Relaxed crystal structures

CuAlSnS4 (Imma), relaxed in r2SCAN:
{"group": "Imma", "cell": {"a": 7.153, "b": 7.29, "c": 10.192}, "sites": [["Cu", "4e", 0, 0.25, 0.6329], ["Al", "4c", 0.25, 0.25, 0.25], ["Sn", "4a", 0, 0, 0], ["S", "8h", 0, 0.0212, 0.2493], ["S", "8i", 0.2493, 0.25, 0.49]]}

CuAlSnS4 (P4122), relaxed in r2SCAN:
{"group": "P4_122", "cell": {"a": 7.212, "c": 10.191}, "sites": [["Al", "4a", 0, 0.2384, 0], ["Sn", "4b", 0.5, 0.2376, 0], ["Cu", "4c", 0.2514, 0.2514, 0.375], ["S", "8d", 0.9963, 0.2378, 0.2382], ["S", "8d", 0.5178, 0.2384, 0.2516]]}

Cu2HgSnSe2S2 (C2), relaxed in r2SCAN:
{"group": "C2", "cell": {"a": 12.544, "b": 5.713, "c": 5.728, "beta": 116.69}, "sites": [["Cu", "4c", 0.2503, 0, 0.2791], ["Hg", "2a", 0, 0.4961, 0], ["Sn", "2b", 0, 0.0129, 0.5], ["Se", "4c", 0.1444, 0.7621, 0.8852], ["S", "4c", 0.1391, 0.2445, 0.3972]]}

Ag2CdSnSe3S (Cm), relaxed in r2SCAN:
{"group": "Cm", "cell": {"a": 8.337, "b": 8.445, "c": 7.419, "beta": 123.97}, "sites": [["Ag", "4b", 0, 0.2339, 0], ["Cd", "2a", 0.4901, 0, 0.4816], ["Sn", "2a", 0.9976, 0, 0.4867], ["Se", "2a", 0.6279, 0, 0.2314], ["Se", "4b", 0.118, 0.2428, 0.7342], ["S", "2a", 0.118, 0, 0.2529]]}

Ag2CdSnSe3S (P1), relaxed in r2SCAN:
{"group": "P1", "cell": {"a": 6.102, "b": 6.043, "c": 7.301, "alpha": 65.39, "beta": 65.34, "gamma": 90.37}, "sites": [["Ag", "1a", 0, 0, 0], ["Ag", "1a", 0.768, 0.2067, 0.4697], ["Cd", "1a", 0.2522, 0.7305, 0.4852], ["Sn", "1a", 0.5005, 0.4775, -0.0119], ["S", "1a", 0.1551, 0.1153, 0.2301], ["Se", "1a", 0.6269, 0.5944, 0.2345], ["Se", "1a", 0.3704, 0.8444, 0.751], ["Se", "1a", 0.8603, 0.3566, 0.735]]}

CuInSnS4 (P4122), relaxed in r2SCAN:
{"group": "P4_122", "cell": {"a": 7.44, "c": 10.51}, "sites": [["In", "4a", 0, 0.2458, 0], ["Sn", "4b", 0.5, 0.2457, 0], ["Cu", "4c", 0.2549, 0.2549, 0.375], ["S", "8d", 0.9952, 0.2542, 0.2498], ["S", "8d", 0.5064, 0.2541, 0.2454]]}
